Relaxed point defects in ZrN2Zn2O (P63mc)

Each is one defect in a periodic cell, named by the atoms that it adds and removes. Nearby atoms may have rearranged, and its site needn't be the most stable one. Unless it was free, the lattice is the bulk crystal's, which may come from another functional.

Zr in place of one O atom (N36O17Zn36Zr19, charge +4), loosely relaxed in r2SCAN:
108
Lattice="9.7971 0 0 4.8986 8.4846 0 0 0 15.8045" pbc="T T T"
Zr 6.517 0.001 0.036
Zr 9.785 0.018 0.034
Zr 4.881 2.822 0.031
Zr 9.779 5.653 0.028
Zr 8.159 8.478 0.032
Zr 6.497 5.671 0.106
Zr 13.06 5.667 0.096
N 3.212 1.88 0.95
N 9.763 1.893 0.93
N 6.517 1.88 0.95
N 4.866 4.688 1.011
N 8.138 4.683 0.965
N 11.393 4.682 0.963
N 6.495 7.542 1.002
N 9.768 7.535 0.989
N 13.035 7.535 1.001
Zn 3.295 1.912 2.904
Zn 6.561 1.913 2.904
Zn 9.825 1.925 2.887
Zn 8.191 4.75 2.912
Zn 11.457 4.758 2.915
Zn 6.559 7.568 2.95
Zn 9.824 7.574 2.947
Zn 4.929 4.747 2.951
Zn 13.089 7.569 2.951
O 1.655 0.977 3.614
O 8.19 0.978 3.62
O 3.284 3.8 3.635
O 6.56 3.797 3.646
O 9.82 3.812 3.61
O 4.924 0.98 3.666
O 4.921 6.629 3.683
O 8.187 6.63 3.686
O 11.45 6.636 3.689
Zn 1.643 0.975 5.489
Zn 8.197 0.996 5.501
Zn 3.396 3.912 5.502
Zn 6.491 3.891 5.521
Zn 9.799 3.891 5.482
Zn 4.953 1.031 5.557
Zn 4.931 6.648 5.567
Zn 8.186 6.659 5.573
Zn 11.465 6.696 5.58
N 3.313 1.946 6.523
N 6.58 1.939 6.549
N 9.836 1.953 6.451
N 8.199 4.806 6.542
N 11.464 4.816 6.524
N 4.936 4.802 6.554
N 6.564 7.645 6.579
N 9.843 7.64 6.628
N 13.094 7.66 6.591
Zr 1.725 2.952 7.587
Zr 8.124 2.949 7.683
Zr 0.021 0.02 7.809
Zr 3.322 0.057 7.88
Zr 6.525 0.055 7.952
Zr 4.917 2.903 7.968
Zr 6.537 5.72 7.983
Zr 9.818 5.734 7.976
Zr 13.091 5.724 7.972
N 3.257 3.826 8.845
N 9.848 3.764 8.81
N 4.923 1.001 8.9
N 6.59 3.828 8.868
N 4.925 6.713 8.895
N 8.196 6.708 8.922
N 11.451 6.689 8.919
N 1.547 1.152 9.041
N 8.411 1.196 9.13
Zr 9.932 2.259 10.09
Zn 2.143 0.4 10.821
Zn 3.251 3.658 10.83
Zn 4.902 0.822 10.876
Zn 6.504 3.665 10.856
Zn 8.266 6.329 10.871
Zn 11.335 6.375 10.884
Zn 4.866 6.453 10.87
Zn 7.876 0.627 11.061
O 3.261 1.78 11.547
O 4.861 4.59 11.538
O 6.449 1.805 11.581
O 8.142 4.535 11.62
O 11.344 4.49 11.566
O 6.568 7.245 11.586
O 12.987 7.291 11.587
O 9.777 7.436 11.562
Zn 9.722 3.65 12.428
Zn 9.718 1.406 13.207
Zn 3.22 1.836 13.498
Zn 6.462 1.848 13.523
Zn 4.851 4.671 13.49
Zn 11.65 4.836 13.516
Zn 7.837 4.859 13.541
Zn 6.479 7.48 13.53
Zn 9.758 7.517 13.507
Zn 13.033 7.451 13.542
N 1.558 0.89 14.372
N 4.844 0.9 14.424
N 8.118 0.874 14.392
N 3.245 3.718 14.405
N 6.452 3.726 14.42
N 9.741 3.832 14.396
N 4.858 6.535 14.447
N 8.11 6.604 14.45
N 11.391 6.587 14.432
Zr 8.16 2.839 15.755
Zr 11.407 2.832 15.759

Zr in place of one O atom (N36O17Zn36Zr19, charge +6), loosely relaxed in r2SCAN:
108
Lattice="9.7971 0 0 4.8986 8.4846 0 0 0 15.8045" pbc="T T T"
Zr 3.304 0.011 0.024
Zr 6.541 0.011 0.02
Zr 4.92 2.853 0.042
Zr 3.293 5.67 0.043
Zr 6.549 5.671 0.042
Zr 9.821 5.691 0.024
Zr 1.672 2.855 0.077
Zr 8.166 2.854 0.079
Zr 4.919 8.48 0.081
N 3.269 1.876 0.981
N 6.54 1.878 0.979
N 9.803 1.89 0.971
N 4.905 4.718 0.985
N 8.181 4.723 0.98
N 11.424 4.722 0.981
N 9.803 7.544 0.989
N 6.547 7.552 0.98
N 13.06 7.553 0.979
Zn 3.282 1.889 2.934
Zn 6.535 1.886 2.93
Zn 9.806 1.891 2.922
Zn 4.909 4.719 2.922
Zn 8.176 4.726 2.932
Zn 11.441 4.726 2.934
Zn 6.548 7.545 2.932
Zn 9.807 7.548 2.95
Zn 13.065 7.543 2.931
O 1.644 0.947 3.635
O 8.169 0.944 3.633
O 9.806 3.779 3.636
O 4.906 0.945 3.687
O 3.275 3.775 3.658
O 6.541 3.775 3.653
O 4.906 6.603 3.653
O 8.172 6.603 3.688
O 11.436 6.603 3.688
Zn 1.641 0.937 5.501
Zn 8.162 0.939 5.499
Zn 3.342 3.817 5.527
Zn 6.462 3.819 5.521
Zn 9.798 3.781 5.501
Zn 4.903 6.517 5.521
Zn 4.908 0.987 5.563
Zn 8.139 6.583 5.564
Zn 11.464 6.588 5.565
N 9.805 1.891 6.515
N 3.264 1.871 6.579
N 6.549 1.87 6.571
N 4.905 4.718 6.573
N 8.188 4.715 6.577
N 11.417 4.718 6.581
N 9.802 7.544 6.643
N 6.543 7.563 6.575
N 13.058 7.565 6.571
Zr 1.701 2.862 7.701
Zr 8.08 2.861 7.705
Zr 4.889 8.388 7.708
Zr 9.789 5.686 7.904
Zr 11.379 8.45 7.905
Zr 8.195 8.451 7.897
Zr 4.889 2.831 7.982
Zr 3.268 5.639 7.982
Zr 6.512 5.64 7.987
N 4.898 0.918 8.916
N 3.233 3.749 8.876
N 6.567 3.748 8.877
N 4.899 6.638 8.877
N 8.189 6.61 8.928
N 11.411 6.607 8.92
N 1.49 1.027 9.065
N 8.307 1.025 9.072
N 9.8 3.607 9.066
Zr 9.798 1.884 10.137
Zn 2.29 0.547 10.86
Zn 7.506 0.56 10.875
Zn 4.895 0.951 10.9
Zn 3.298 3.781 10.855
Zn 6.472 3.79 10.855
Zn 9.787 4.535 10.871
Zn 4.891 6.532 10.856
Zn 8.134 6.579 10.914
Zn 11.446 6.584 10.904
O 3.309 1.928 11.595
O 6.475 1.935 11.597
O 4.886 4.702 11.565
O 8.08 4.714 11.598
O 11.496 4.72 11.595
O 6.495 7.465 11.598
O 9.792 7.532 11.553
O 13.085 7.466 11.597
Zn 4.896 4.71 13.515
Zn 9.795 7.537 13.516
Zn 3.278 1.908 13.561
Zn 6.512 1.911 13.561
Zn 9.794 1.88 13.647
Zn 8.126 4.71 13.561
Zn 11.459 4.709 13.561
Zn 6.511 7.507 13.561
Zn 13.079 7.507 13.562
N 1.612 0.939 14.354
N 4.892 0.926 14.423
N 8.169 0.94 14.357
N 9.788 3.747 14.351
N 3.263 3.764 14.444
N 6.517 3.765 14.443
N 4.891 6.582 14.444
N 8.162 6.594 14.42
N 11.418 6.594 14.422

Zr in place of one O atom (N36O17Zn36Zr19, charge -2, atomic moments summing to 1.4 μB), loosely relaxed in r2SCAN:
108
Lattice="9.7971 0 0 4.8986 8.4846 0 0 0 15.8045" pbc="T T T"
Zr 3.293 0.041 0.035
Zr 6.568 0.046 0.041
Zr 4.933 2.859 0.027
Zr 3.313 5.721 0.095
Zr 6.544 5.723 0.099
Zr 9.825 5.69 0.056
N 9.81 1.934 0.937
N 3.267 1.931 0.97
N 6.574 1.938 0.96
N 4.915 4.727 1.021
N 8.176 4.728 0.987
N 11.452 4.729 0.99
N 6.532 7.583 1.005
N 9.82 7.594 1.003
N 13.096 7.581 1.002
Zn 3.277 1.955 2.938
Zn 6.544 1.955 2.928
Zn 9.805 1.96 2.904
Zn 4.911 4.78 2.983
Zn 8.168 4.789 2.954
Zn 11.447 4.785 2.955
Zn 6.536 7.619 2.964
Zn 9.806 7.618 2.963
Zn 13.079 7.613 2.962
O 1.634 1.019 3.641
O 4.911 1.019 3.646
O 8.18 1.015 3.636
O 3.276 3.832 3.647
O 6.544 3.829 3.647
O 9.805 3.836 3.621
O 4.909 6.666 3.67
O 8.169 6.673 3.656
O 11.442 6.67 3.653
Zn 9.789 3.858 5.542
Zn 1.632 0.988 5.568
Zn 4.895 0.981 5.587
Zn 8.153 0.99 5.564
Zn 3.29 3.839 5.574
Zn 6.505 3.834 5.573
Zn 4.887 6.662 5.6
Zn 8.171 6.693 5.594
Zn 11.413 6.682 5.587
N 3.277 1.947 6.485
N 6.518 1.944 6.482
N 9.793 1.948 6.454
N 4.904 4.783 6.503
N 8.149 4.792 6.457
N 11.446 4.789 6.454
N 6.529 7.614 6.517
N 9.802 7.619 6.501
N 13.055 7.61 6.51
Zr 8.144 2.882 7.816
Zr 11.404 2.88 7.816
Zr 9.77 0.044 7.919
Zr 3.185 0.08 7.946
Zr 6.547 0.07 7.92
Zr 4.872 2.859 7.931
Zr 6.505 5.694 7.928
Zr 9.773 5.683 7.873
Zr 13.033 5.698 7.927
N 4.89 1.012 8.878
N 3.256 3.825 8.873
N 6.525 3.824 8.869
N 9.783 3.878 8.856
N 4.891 6.639 8.888
N 11.427 6.642 8.871
N 8.158 6.65 8.852
N 8.15 1.036 9.038
N 1.613 1.033 9.059
Zr 9.785 2.2 10.147
Zn 4.885 0.785 10.819
Zn 3.242 3.612 10.837
Zn 6.55 3.619 10.836
Zn 8.289 6.287 10.771
Zn 11.296 6.27 10.785
Zn 4.895 6.44 10.856
Zn 1.824 0.486 11.018
Zn 7.935 0.478 10.985
O 3.331 1.745 11.583
O 6.452 1.742 11.576
O 4.893 4.541 11.555
O 8.176 4.517 11.634
O 11.414 4.501 11.644
O 6.667 7.086 11.589
O 12.92 7.101 11.584
O 9.798 7.397 11.567
Zn 9.783 3.459 12.504
Zn 9.768 1.133 12.778
Zn 3.256 1.868 13.487
Zn 6.557 1.864 13.481
Zn 4.903 4.694 13.47
Zn 7.932 4.91 13.501
Zn 11.66 4.891 13.515
Zn 6.506 7.528 13.474
Zn 13.097 7.502 13.479
Zn 9.806 7.551 13.486
N 4.905 0.942 14.444
N 8.172 0.916 14.448
N 3.293 3.764 14.433
N 6.519 3.766 14.43
N 1.649 0.929 14.467
N 9.814 3.954 14.484
N 4.906 6.551 14.47
N 8.148 6.648 14.48
N 11.454 6.648 14.47
Zr 8.22 2.888 15.722
Zr 11.454 2.882 15.749
Zr 9.833 0.096 15.763

Zr in place of one O atom (N36O17Zn36Zr19, charge -4), loosely relaxed in r2SCAN:
108
Lattice="9.7971 0 0 4.8986 8.4846 0 0 0 15.8045" pbc="T T T"
Zr 6.582 0.058 0.048
Zr 3.307 0.065 0.081
Zr 4.959 2.882 0.054
Zr 3.323 5.734 0.065
Zr 6.578 5.729 0.067
Zr 9.847 5.71 0.109
N 6.584 1.945 0.984
N 9.827 1.928 0.977
N 3.305 1.955 1.008
N 8.181 4.75 1.017
N 4.934 4.757 1.016
N 11.493 4.752 1.016
N 6.546 7.588 1.012
N 9.858 7.619 1.046
N 13.121 7.599 0.99
Zn 6.555 1.906 2.948
Zn 9.826 1.905 2.948
Zn 3.299 1.912 2.965
Zn 4.925 4.734 2.981
Zn 8.178 4.731 2.975
Zn 11.467 4.735 2.971
Zn 6.555 7.555 2.971
Zn 9.827 7.565 3.008
Zn 13.092 7.557 2.954
O 1.662 0.961 3.628
O 8.186 0.961 3.615
O 9.822 3.793 3.625
O 4.925 0.975 3.65
O 3.293 3.79 3.655
O 6.551 3.783 3.651
O 4.921 6.619 3.653
O 8.183 6.615 3.654
O 11.465 6.616 3.651
Zn 8.137 0.916 5.549
Zn 1.649 0.908 5.562
Zn 4.881 0.914 5.595
Zn 3.272 3.77 5.596
Zn 6.513 3.754 5.593
Zn 9.788 3.796 5.559
Zn 4.886 6.602 5.6
Zn 8.184 6.604 5.605
Zn 11.396 6.595 5.597
N 9.791 1.874 6.363
N 3.27 1.883 6.464
N 6.512 1.873 6.453
N 4.897 4.713 6.478
N 8.153 4.714 6.459
N 11.433 4.715 6.462
N 6.538 7.528 6.47
N 9.794 7.541 6.453
N 13.042 7.527 6.455
Zr 8.177 2.78 7.824
Zr 11.354 2.774 7.809
Zr 3.17 0.016 7.913
Zr 6.554 0 7.862
Zr 9.767 0.009 7.87
Zr 4.868 2.794 7.938
Zr 9.77 5.545 7.92
Zr 6.5 5.628 7.904
Zr 13.036 5.631 7.924
N 8.152 6.585 8.83
N 11.422 6.574 8.85
N 4.885 0.945 8.867
N 3.259 3.767 8.884
N 6.51 3.771 8.864
N 4.891 6.568 8.867
N 8.067 0.914 9.001
N 9.785 3.81 9.033
N 1.681 0.93 9.06
Zr 9.78 1.916 10.003
Zn 4.816 0.91 10.792
Zn 3.239 3.746 10.842
Zn 6.522 3.751 10.825
Zn 8.22 6.527 10.752
Zn 11.322 6.464 10.771
Zn 4.883 6.597 10.835
Zn 7.758 0.625 10.995
Zn 1.824 0.649 11.213
O 3.332 1.887 11.641
O 6.332 1.882 11.606
Zn 9.71 3.851 11.642
O 4.872 4.678 11.564
O 6.622 7.229 11.636
O 12.922 7.253 11.605
O 9.787 7.522 11.579
O 11.484 4.732 11.675
O 8.007 4.819 11.669
Zn 9.549 1.504 12.67
Zn 3.296 1.911 13.544
Zn 6.557 1.93 13.502
Zn 4.923 4.743 13.469
Zn 13.1 7.545 13.491
Zn 6.545 7.573 13.518
Zn 9.815 7.565 13.506
Zn 8.143 4.797 13.576
Zn 11.485 4.785 13.581
N 8.194 0.972 14.432
N 1.72 0.952 14.537
N 4.932 0.965 14.475
N 3.3 3.803 14.458
N 6.539 3.806 14.459
N 4.924 6.606 14.463
N 8.191 6.652 14.515
N 11.453 6.652 14.489
N 9.828 3.917 14.577
Zr 0.07 0.102 15.755
Zr 1.668 2.882 15.778
Zr 8.257 2.899 15.763

Zr in place of one O atom (N36O17Zn36Zr19, charge +3, atomic moments summing to 0.7 μB), loosely relaxed in r2SCAN:
108
Lattice="9.7971 0 0 4.8986 8.4846 0 0 0 15.8045" pbc="T T T"
Zr 3.273 0.001 0.027
Zr 6.534 0.009 0.041
Zr 9.799 0.033 0.023
Zr 4.897 2.828 0.025
Zr 9.795 5.659 0.037
Zr 3.281 5.677 0.099
Zr 6.514 5.677 0.099
N 3.224 1.889 0.945
N 9.781 1.901 0.932
N 6.536 1.893 0.952
N 4.883 4.693 1.012
N 8.151 4.69 0.97
N 11.413 4.689 0.971
N 6.508 7.549 0.998
N 13.054 7.545 1.006
N 9.781 7.551 0.992
Zn 3.288 1.933 2.902
Zn 6.552 1.939 2.907
Zn 9.81 1.953 2.892
Zn 8.172 4.776 2.921
Zn 11.446 4.777 2.926
Zn 6.549 7.592 2.947
Zn 4.916 4.77 2.955
Zn 9.816 7.595 2.95
Zn 13.079 7.591 2.957
O 1.645 0.999 3.615
O 8.181 0.998 3.629
O 3.276 3.816 3.641
O 6.545 3.818 3.646
O 9.807 3.833 3.616
O 4.915 0.998 3.663
O 4.913 6.65 3.685
O 8.177 6.653 3.679
O 11.442 6.652 3.695
Zn 1.634 0.982 5.498
Zn 8.169 0.996 5.517
Zn 3.364 3.895 5.517
Zn 6.484 3.876 5.531
Zn 9.788 3.888 5.495
Zn 4.936 1.017 5.561
Zn 4.909 6.643 5.575
Zn 8.162 6.655 5.574
Zn 11.432 6.706 5.594
N 3.287 1.942 6.522
N 6.542 1.945 6.531
N 9.822 1.953 6.454
N 4.916 4.799 6.55
N 8.17 4.802 6.515
N 11.445 4.809 6.526
N 6.543 7.646 6.569
N 9.804 7.632 6.617
N 13.071 7.645 6.585
Zr 1.708 2.948 7.617
Zr 8.12 2.931 7.694
Zr 9.792 0.011 7.812
Zr 3.314 0.041 7.87
Zr 6.56 0.087 7.996
Zr 4.902 2.894 7.956
Zr 6.521 5.708 7.968
Zr 9.795 5.716 7.966
Zr 13.063 5.716 7.967
N 9.807 3.764 8.811
N 4.897 1.003 8.898
N 3.243 3.818 8.853
N 6.568 3.824 8.87
N 4.91 6.693 8.891
N 8.176 6.697 8.921
N 11.436 6.678 8.914
N 1.505 1.15 9.066
N 8.307 1.131 9.052
Zr 9.876 2.245 10.13
Zn 2.138 0.412 10.823
Zn 3.263 3.654 10.837
Zn 4.93 0.807 10.87
Zn 6.526 3.645 10.858
Zn 8.266 6.306 10.869
Zn 11.326 6.351 10.866
Zn 4.87 6.451 10.869
Zn 7.949 0.582 11.03
O 3.295 1.767 11.549
O 4.889 4.578 11.54
O 6.486 1.773 11.569
O 8.18 4.505 11.624
O 11.4 4.517 11.594
O 6.583 7.235 11.583
O 12.973 7.234 11.592
O 9.777 7.422 11.565
Zn 9.795 3.6 12.434
Zn 9.732 1.342 13.128
Zn 3.232 1.838 13.493
Zn 6.49 1.842 13.506
Zn 4.878 4.672 13.486
Zn 7.898 4.845 13.542
Zn 11.668 4.857 13.522
Zn 6.497 7.473 13.521
Zn 9.784 7.526 13.505
Zn 13.044 7.459 13.532
N 1.567 0.892 14.367
N 4.863 0.909 14.424
N 8.141 0.881 14.402
N 3.263 3.724 14.41
N 6.478 3.728 14.419
N 9.764 3.871 14.412
N 4.872 6.537 14.445
N 8.126 6.609 14.452
N 11.412 6.604 14.451
Zr 8.176 2.845 15.749
Zr 11.419 2.846 15.751

Zr in place of one O atom (N36O17Zn36Zr19, charge +1, atomic moments summing to 0.7 μB), loosely relaxed in r2SCAN:
108
Lattice="9.7971 0 0 4.8986 8.4846 0 0 0 15.8045" pbc="T T T"
Zr 3.283 0.005 0.024
Zr 6.553 0.009 0.028
Zr 4.919 2.824 0.012
Zr 3.297 5.683 0.088
Zr 6.529 5.684 0.109
Zr 9.811 5.654 0.06
N 3.251 1.893 0.95
N 6.559 1.896 0.942
N 9.793 1.898 0.934
N 4.898 4.688 1.01
N 8.159 4.688 0.989
N 11.44 4.692 0.989
N 13.075 7.545 0.997
N 6.52 7.552 1.002
N 9.806 7.567 0.995
Zn 3.287 1.952 2.91
Zn 6.545 1.955 2.903
Zn 9.807 1.961 2.896
Zn 8.168 4.79 2.949
Zn 11.449 4.785 2.946
Zn 4.906 4.784 2.962
Zn 6.54 7.617 2.956
Zn 9.809 7.615 2.955
Zn 13.077 7.612 2.95
O 1.643 1.02 3.631
O 8.178 1.015 3.626
O 3.279 3.829 3.648
O 6.539 3.83 3.644
O 9.806 3.839 3.624
O 4.915 1.017 3.656
O 4.91 6.668 3.682
O 8.172 6.675 3.682
O 11.444 6.671 3.673
Zn 1.663 1.029 5.534
Zn 8.181 1.031 5.527
Zn 3.329 3.885 5.548
Zn 6.5 3.887 5.543
Zn 9.815 3.9 5.518
Zn 4.91 1.029 5.573
Zn 4.925 6.678 5.586
Zn 8.187 6.728 5.595
Zn 11.458 6.707 5.582
N 3.299 1.977 6.514
N 6.547 1.974 6.514
N 9.817 1.981 6.467
N 4.921 4.821 6.537
N 8.167 4.832 6.487
N 11.472 4.828 6.484
N 6.55 7.674 6.573
N 9.839 7.662 6.579
N 13.089 7.67 6.565
Zr 11.451 2.94 7.739
Zr 8.13 2.95 7.733
Zr 9.784 0.045 7.856
Zr 6.513 0.087 7.931
Zr 4.892 2.909 7.935
Zr 9.793 5.731 7.908
Zr 13.057 5.725 7.95
Zr 3.211 0.125 7.996
Zr 6.529 5.732 7.953
N 9.809 3.844 8.781
N 4.913 1.033 8.898
N 3.257 3.846 8.871
N 6.561 3.846 8.867
N 4.905 6.695 8.889
N 8.182 6.703 8.885
N 11.437 6.702 8.894
N 1.559 1.115 9.028
N 8.31 1.159 9.063
Zr 9.823 2.343 10.232
Zn 3.239 3.58 10.849
Zn 6.526 3.596 10.844
Zn 8.285 6.295 10.812
Zn 11.311 6.276 10.824
Zn 4.869 0.771 10.868
Zn 4.896 6.397 10.863
Zn 1.716 0.457 11.02
Zn 7.945 0.492 10.953
O 4.877 4.515 11.541
O 3.257 1.695 11.552
O 6.489 1.711 11.554
O 11.361 4.447 11.586
O 8.176 4.486 11.6
O 6.637 7.088 11.596
O 12.962 7.153 11.574
O 9.803 7.381 11.565
Zn 9.702 3.469 12.569
Zn 9.802 1.162 12.926
Zn 3.243 1.828 13.479
Zn 6.542 1.829 13.482
Zn 4.876 4.655 13.474
Zn 11.631 4.831 13.501
Zn 7.861 4.898 13.486
Zn 13.059 7.439 13.503
Zn 6.509 7.458 13.508
Zn 9.796 7.51 13.495
N 1.604 0.884 14.406
N 4.889 0.906 14.421
N 8.178 0.866 14.385
N 3.267 3.72 14.407
N 6.502 3.727 14.406
N 4.891 6.518 14.445
N 9.793 3.911 14.486
N 8.142 6.606 14.47
N 11.432 6.593 14.452
Zr 8.206 2.86 15.729
Zr 9.814 0.052 15.787
Zr 11.439 2.854 15.757

Zr in place of one O atom (N36O17Zn36Zr19, charge +5, atomic moments summing to 0.5 μB), loosely relaxed in r2SCAN:
108
Lattice="9.7971 0 0 4.8986 8.4846 0 0 0 15.8045" pbc="T T T"
Zr 0.021 0.015 0.03
Zr 3.295 0.013 0.033
Zr 6.548 0.014 0.03
Zr 1.653 2.844 0.032
Zr 4.919 2.85 0.042
Zr 8.185 2.844 0.03
Zr 3.291 5.669 0.043
Zr 6.549 5.67 0.043
Zr 9.819 5.682 0.035
N 3.263 1.884 0.976
N 6.543 1.885 0.974
N 9.801 1.887 0.962
N 4.903 4.716 0.987
N 8.175 4.711 0.975
N 11.428 4.711 0.977
N 9.802 7.544 0.994
N 6.535 7.551 0.975
N 13.068 7.55 0.974
Zn 3.279 1.889 2.923
Zn 6.533 1.887 2.92
Zn 9.804 1.89 2.908
Zn 4.907 4.718 2.919
Zn 8.173 4.723 2.921
Zn 11.44 4.723 2.924
Zn 6.543 7.545 2.921
Zn 9.806 7.547 2.948
Zn 13.065 7.543 2.92
O 1.641 0.946 3.636
O 8.168 0.944 3.632
O 9.804 3.777 3.636
O 4.904 0.947 3.691
O 3.273 3.774 3.66
O 6.538 3.774 3.655
O 4.905 6.603 3.654
O 8.168 6.601 3.69
O 11.436 6.601 3.691
Zn 1.646 0.936 5.503
Zn 8.161 0.94 5.5
Zn 3.343 3.817 5.528
Zn 6.467 3.818 5.523
Zn 9.799 3.788 5.503
Zn 4.906 6.521 5.523
Zn 4.909 0.97 5.57
Zn 8.153 6.594 5.568
Zn 11.456 6.598 5.57
N 9.807 1.893 6.513
N 3.265 1.875 6.58
N 6.551 1.873 6.571
N 4.907 4.72 6.57
N 8.19 4.716 6.578
N 11.42 4.719 6.581
N 9.805 7.547 6.642
N 6.545 7.564 6.576
N 13.061 7.567 6.57
Zr 1.701 2.863 7.703
Zr 8.083 2.863 7.709
Zr 4.89 8.39 7.712
Zr 9.789 5.683 7.923
Zr 8.188 8.457 7.923
Zr 11.388 8.456 7.927
Zr 4.891 2.832 7.98
Zr 3.269 5.642 7.981
Zr 6.514 5.641 7.986
N 4.9 0.925 8.913
N 3.238 3.753 8.875
N 6.566 3.752 8.878
N 4.901 6.636 8.878
N 8.185 6.609 8.926
N 11.416 6.607 8.916
N 1.523 1.011 9.064
N 8.285 1.012 9.071
N 9.802 3.642 9.062
Zr 9.802 1.887 10.108
Zn 2.241 0.578 10.948
Zn 4.895 0.94 10.894
Zn 3.296 3.781 10.86
Zn 6.478 3.783 10.862
Zn 9.79 4.481 10.946
Zn 4.888 6.536 10.862
Zn 8.142 6.583 10.908
Zn 11.43 6.592 10.896
Zn 7.567 0.591 10.962
O 3.336 1.935 11.601
O 6.445 1.935 11.602
O 4.888 4.701 11.558
O 8.066 4.734 11.603
O 11.514 4.742 11.6
O 6.503 7.439 11.604
O 13.069 7.433 11.602
O 9.788 7.533 11.562
Zn 9.793 1.878 13.444
Zn 4.896 4.708 13.51
Zn 9.795 7.537 13.531
Zn 3.273 1.9 13.565
Zn 6.514 1.903 13.565
Zn 8.136 4.708 13.564
Zn 11.448 4.706 13.564
Zn 6.516 7.511 13.565
Zn 13.072 7.509 13.565
N 1.609 0.939 14.374
N 4.89 0.927 14.427
N 8.166 0.936 14.378
N 9.788 3.741 14.372
N 3.265 3.765 14.434
N 6.514 3.766 14.434
N 4.89 6.577 14.435
N 8.161 6.591 14.426
N 11.416 6.59 14.427

Zr in place of one O atom (N36O17Zn36Zr19, charge -1, atomic moments summing to 0.7 μB), loosely relaxed in r2SCAN:
108
Lattice="9.7971 0 0 4.8986 8.4846 0 0 0 15.8045" pbc="T T T"
Zr 3.304 0.034 0.06
Zr 6.573 0.032 0.063
Zr 4.949 2.861 0.057
Zr 3.316 5.694 0.056
Zr 6.576 5.691 0.072
Zr 9.839 5.683 0.06
N 3.289 1.915 0.993
N 6.573 1.914 0.989
N 9.825 1.903 0.967
N 4.927 4.732 1.01
N 8.191 4.721 0.997
N 11.466 4.722 0.993
N 6.55 7.565 0.997
N 9.825 7.561 1.015
N 13.107 7.568 0.988
Zn 9.817 1.897 2.935
Zn 3.286 1.901 2.959
Zn 6.548 1.898 2.956
Zn 4.909 4.72 2.973
Zn 8.179 4.721 2.964
Zn 11.451 4.723 2.958
Zn 9.806 7.547 2.979
Zn 13.081 7.55 2.955
Zn 6.546 7.552 2.964
O 1.647 0.955 3.648
O 8.184 0.954 3.637
O 9.814 3.777 3.649
O 4.913 0.954 3.655
O 3.279 3.779 3.663
O 6.544 3.779 3.657
O 4.912 6.607 3.656
O 8.172 6.603 3.668
O 11.447 6.606 3.654
Zn 1.641 0.947 5.569
Zn 4.874 0.925 5.581
Zn 8.137 0.926 5.553
Zn 3.251 3.761 5.59
Zn 6.503 3.775 5.578
Zn 9.805 3.772 5.57
Zn 4.891 6.57 5.577
Zn 8.176 6.604 5.602
Zn 11.402 6.585 5.581
N 3.265 1.883 6.502
N 6.514 1.884 6.481
N 9.789 1.879 6.471
N 4.892 4.711 6.518
N 8.155 4.71 6.504
N 11.427 4.714 6.505
N 6.525 7.534 6.503
N 9.799 7.543 6.5
N 13.052 7.527 6.48
Zr 8.122 2.804 7.832
Zr 14.659 8.448 7.826
Zr 3.169 0.01 7.922
Zr 4.861 2.8 7.924
Zr 11.383 2.792 7.919
Zr 6.502 5.63 7.938
Zr 9.762 5.55 7.926
Zr 13.028 5.627 7.922
Zr 11.393 8.454 7.854
N 4.887 0.938 8.866
N 3.254 3.762 8.892
N 6.511 3.752 8.882
N 4.877 6.586 8.88
N 8.151 6.588 8.853
N 11.42 6.585 8.863
N 8.083 0.891 8.995
N 1.63 0.866 9.052
N 9.735 3.795 9.053
Zr 9.711 1.822 10.055
Zn 4.852 0.934 10.795
Zn 3.281 3.778 10.847
Zn 6.516 3.797 10.838
Zn 4.918 6.566 10.836
Zn 8.183 6.601 10.785
Zn 11.4 6.554 10.794
Zn 7.578 0.599 10.908
Zn 1.933 0.742 11.155
Zn 9.774 4.11 11.167
O 3.395 1.927 11.632
O 6.397 1.932 11.614
O 4.894 4.707 11.573
O 8.038 4.831 11.641
O 11.531 4.798 11.632
O 6.576 7.367 11.639
O 13.039 7.393 11.614
O 9.811 7.547 11.568
Zn 9.894 1.938 13.031
Zn 6.556 1.897 13.534
Zn 4.92 4.725 13.494
Zn 6.554 7.519 13.548
Zn 9.82 7.554 13.51
Zn 13.086 7.555 13.532
Zn 3.317 1.906 13.551
Zn 8.156 4.744 13.551
Zn 11.475 4.747 13.551
N 1.668 0.947 14.444
N 8.173 0.945 14.45
N 3.293 3.783 14.447
N 6.536 3.78 14.448
N 9.82 3.796 14.449
N 4.913 6.593 14.447
N 4.921 0.941 14.462
N 8.19 6.612 14.479
N 11.443 6.615 14.464
Zr 0.054 0.059 15.769
Zr 1.665 2.853 15.793
Zr 8.235 2.856 15.773
